Relaxed structures from a DFT study of Mg on Ga's site at the antiphase boundary on (110) in GaP (F-43m); after sliding sideways from the ideal structure

They can include metastable forms, forms that only their symmetry keeps from distorting, and reference structures, such as a clean host or a free molecule. Many lattices were held, and may come from another functional. Learned potentials proposed many of the starting structures, and made any amorphous part.

A periodic cell with the fault and a point defect at one site (107 Ga, 1 Mg and 108 P atoms, charge -1), relaxed in r2SCAN:
216
Lattice="0 10.9329 0 -11.5961 0 0 0 0 34.8195" pbc="T T T"
P -7.731 4.309 0.941
P -3.866 4.309 0.941
P 0 4.308 0.938
P -7.731 9.775 0.94
P -3.866 9.775 0.94
P 0 9.775 0.941
Ga -9.664 2.942 0.959
Ga -5.799 2.943 0.959
Ga -1.933 2.942 0.959
Ga -9.664 8.409 0.959
Ga -5.799 8.408 0.96
Ga -1.934 8.409 0.959
Ga -7.73 0.21 2.864
Ga -3.866 0.21 2.864
Ga 0 0.21 2.865
P -9.663 1.577 2.902
P -5.798 1.578 2.902
P -1.933 1.577 2.902
Ga -7.731 5.676 2.866
Ga -3.865 5.676 2.865
Ga 0 5.676 2.86
P -9.664 7.044 2.901
P -5.798 7.043 2.902
P -1.933 7.044 2.901
Ga -9.663 2.959 4.842
Ga -5.798 2.96 4.843
Ga -1.933 2.959 4.842
P -7.731 4.32 4.785
P -3.865 4.32 4.785
P 0 4.319 4.776
Ga -9.663 8.427 4.841
Ga -5.798 8.426 4.842
Ga -1.933 8.427 4.84
P -7.73 9.787 4.783
P -3.866 9.787 4.783
P 0 9.787 4.784
Ga -7.729 0.088 6.8
Ga -3.866 0.088 6.8
Ga 0 0.088 6.802
P -9.662 1.506 6.755
P -5.798 1.51 6.756
P -1.933 1.506 6.755
Ga -7.732 5.558 6.802
Ga -3.863 5.558 6.802
Ga 0 5.557 6.789
P -9.663 6.978 6.753
P -5.798 6.975 6.755
P -1.932 6.978 6.753
Ga -7.735 4.013 8.647
Ga -3.86 4.013 8.647
Ga 0.001 4.011 8.626
Ga -7.728 9.48 8.647
Ga -3.867 9.48 8.647
P -9.664 2.593 8.678
P -5.798 2.602 8.677
P -1.931 2.593 8.678
P -9.662 8.062 8.68
P -5.798 8.057 8.682
P -1.933 8.062 8.68
Ga 0 9.48 8.651
Ga -9.663 1.149 10.615
Ga -1.932 1.149 10.615
Ga -5.797 1.155 10.604
P 0.001 5.244 10.625
Ga -9.666 6.607 10.605
Ga -5.797 6.594 10.602
Ga -1.929 6.607 10.605
P -7.724 10.726 10.648
P -3.871 10.726 10.647
P -7.734 5.242 10.656
P -3.861 5.242 10.656
P 0.001 10.722 10.655
P -9.669 2.523 12.547
P -5.798 2.526 12.543
P -1.927 2.523 12.547
P -9.65 8.011 12.517
P -5.797 7.971 12.528
P -1.945 8.011 12.517
Ga -7.736 3.887 12.591
Ga -3.859 3.887 12.591
Ga 0 3.916 12.572
Ga -7.714 9.352 12.562
Ga -3.882 9.352 12.562
Ga 0.001 9.361 12.582
P 0 5.319 14.426
Ga -9.639 1.138 14.499
Ga -5.798 1.149 14.492
Ga -1.956 1.138 14.499
P -7.74 5.257 14.507
P -3.855 5.257 14.507
Ga -9.674 6.636 14.459
Ga -5.798 6.603 14.487
Ga -1.921 6.636 14.459
P -7.716 10.698 14.486
P -3.879 10.698 14.486
P 0.001 10.724 14.5
P -9.6 2.46 16.426
P -5.798 2.524 16.426
P -1.996 2.46 16.426
Ga -7.737 3.858 16.426
Ga -3.859 3.858 16.426
Mg 0 3.891 16.426
P -9.663 7.984 16.426
P -5.798 7.976 16.426
P -1.932 7.984 16.426
Ga -7.731 9.344 16.426
Ga -3.865 9.344 16.426
Ga 0 9.353 16.426
P -7.74 5.257 18.345
P -3.856 5.257 18.346
Ga -9.639 1.138 18.353
Ga -5.798 1.149 18.36
Ga -1.956 1.138 18.353
P 0 5.319 18.426
Ga -9.674 6.637 18.393
Ga -5.798 6.604 18.366
Ga -1.921 6.637 18.393
P -7.716 10.698 18.366
P -3.879 10.698 18.366
P 0 10.724 18.352
P -9.669 2.523 20.305
P -5.798 2.526 20.309
P -1.927 2.523 20.305
Ga -7.737 3.888 20.261
Ga -3.859 3.887 20.261
Ga 0 3.916 20.28
P -9.651 8.011 20.335
P -5.798 7.971 20.324
P -1.945 8.011 20.335
Ga -7.714 9.353 20.29
Ga -3.882 9.353 20.29
Ga 0 9.361 20.27
Ga -9.664 1.149 22.237
Ga -1.933 1.149 22.237
Ga -5.799 1.155 22.247
P -7.735 5.242 22.196
P -3.862 5.242 22.196
P 0 5.244 22.228
Ga -9.666 6.607 22.248
Ga -1.931 6.607 22.248
P -7.726 10.726 22.205
P -3.872 10.726 22.205
P 0 10.722 22.197
Ga -5.798 6.594 22.25
P -9.665 2.593 24.174
P -5.799 2.602 24.175
P -1.932 2.593 24.174
Ga -7.736 4.013 24.205
Ga -3.862 4.013 24.205
Ga -0.001 4.011 24.226
P -9.663 8.062 24.172
P -5.799 8.057 24.17
P -1.934 8.062 24.172
Ga -7.73 9.48 24.205
Ga -3.868 9.48 24.205
Ga -0.001 9.481 24.201
Ga -7.73 0.088 26.053
Ga -3.867 0.088 26.053
Ga -0.001 0.088 26.051
P -9.664 1.506 26.098
P -5.799 1.509 26.096
P -1.934 1.506 26.098
Ga -7.733 5.557 26.051
Ga -3.864 5.558 26.051
Ga -0.001 5.557 26.064
P -9.664 6.978 26.099
P -5.799 6.975 26.097
P -1.933 6.978 26.099
Ga -9.664 2.959 28.011
Ga -5.799 2.96 28.01
Ga -1.934 2.959 28.011
Ga -9.664 8.427 28.012
Ga -5.799 8.425 28.011
Ga -1.934 8.427 28.012
P -7.732 4.32 28.067
P -3.866 4.32 28.067
P -0.001 4.319 28.076
P -7.731 9.787 28.07
P -3.867 9.786 28.07
P -0.001 9.787 28.069
Ga -7.731 0.21 29.989
Ga -3.867 0.21 29.988
Ga -0.001 0.21 29.988
P -9.664 1.577 29.951
P -5.799 1.578 29.951
P -1.934 1.577 29.951
Ga -7.732 5.676 29.987
Ga -3.866 5.676 29.987
Ga -0.001 5.676 29.992
P -9.664 7.044 29.951
P -5.799 7.043 29.951
P -1.934 7.044 29.952
Ga -9.664 2.942 31.894
Ga -5.799 2.943 31.893
Ga -1.934 2.942 31.894
P -7.732 4.309 31.912
P -3.866 4.309 31.912
P -0.001 4.308 31.915
Ga -9.664 8.409 31.894
Ga -5.799 8.408 31.893
Ga -1.934 8.409 31.894
P -7.731 9.775 31.913
P -3.867 9.775 31.913
P -0.001 9.775 31.912
Ga -7.731 0.209 33.836
Ga -3.867 0.209 33.836
Ga -0.001 0.209 33.836
P -9.664 1.577 33.836
P -5.799 1.578 33.836
P -1.934 1.577 33.836
Ga -7.732 5.676 33.836
Ga -3.866 5.675 33.836
Ga -0.001 5.676 33.836
P -9.664 7.044 33.836
P -5.799 7.043 33.836
P -1.933 7.044 33.836
